Relaxed crystal structures

NbCu3Po4 (P-43m), relaxed in r2SCAN:
{"group": "P-43m", "cell": {"a": 6.097}, "sites": [["Nb", "1a", 0, 0, 0], ["Cu", "3d", 0.5, 0, 0], ["Po", "4e", 0.2605, 0.2605, 0.2605]]}

Cu3MoAsSe3 (I-43m), relaxed in r2SCAN:
{"group": "I-43m", "cell": {"a": 11.17}, "sites": [["Mo", "8c", 0.2488, 0.2488, 0.2488], ["As", "8c", 0.1259, 0.1259, 0.1259], ["Se", "24g", 0.375, 0.375, 0.1261], ["Cu", "24g", 0.2489, 0.2489, 0.0011]]}

Cu3MoAsSe3 (Pma2), relaxed in r2SCAN:
{"group": "Pma2", "cell": {"a": 7.86, "b": 7.93, "c": 5.59}, "sites": [["Mo", "2c", 0.25, 0.2478, 0.002], ["As", "2c", 0.25, 0.0044, 0.2502], ["Se", "2c", 0.25, 0.4995, 0.2476], ["Se", "4d", -0.0003, 0.2486, 0.7508], ["Cu", "2a", 0, 0, 0.0057], ["Cu", "2b", 0, 0.5, -0.0047], ["Cu", "2c", 0.25, 0.2496, 0.4986]]}

Cu3MoAsSe3 (Imm2), relaxed in r2SCAN:
{"group": "Imm2", "cell": {"a": 7.918, "b": 7.864, "c": 11.179}, "sites": [["Mo", "2a", 0, 0, 0.001], ["Mo", "2a", 0, 0, 0.4971], ["As", "4c", 0.2489, 0, 0.1254], ["Se", "4d", 0, 0.2527, 0.8733], ["Se", "4c", 0.2454, 0, 0.6218], ["Se", "4d", 0, 0.2493, 0.3755], ["Cu", "2a", 0, 0, 0.2474], ["Cu", "2a", 0, 0, 0.7498], ["Cu", "8e", 0.2507, 0.2457, -0.0005]]}

Cu3MoAsSe3 (Pma2), relaxed in SCAN:
{"group": "Pma2", "cell": {"a": 7.813, "b": 15.773, "c": 5.556}, "sites": [["Mo", "2c", 0.25, 0.1239, 0.002], ["Mo", "2c", 0.25, 0.626, -0.006], ["As", "2c", 0.25, 0.0015, 0.2526], ["As", "2c", 0.25, 0.7491, 0.2422], ["Se", "2c", 0.25, 0.2499, 0.2487], ["Se", "2c", 0.25, 0.5, 0.2408], ["Se", "4d", -0.0015, 0.1241, 0.751], ["Se", "4d", 0.0009, 0.3741, 0.7413], ["Cu", "2a", 0, 0, 0.0078], ["Cu", "2b", 0, 0.5, -0.0132], ["Cu", "4d", -0.0018, 0.2501, -0.0035], ["Cu", "2c", 0.25, 0.1244, 0.4987], ["Cu", "2c", 0.25, 0.6263, 0.489]]}
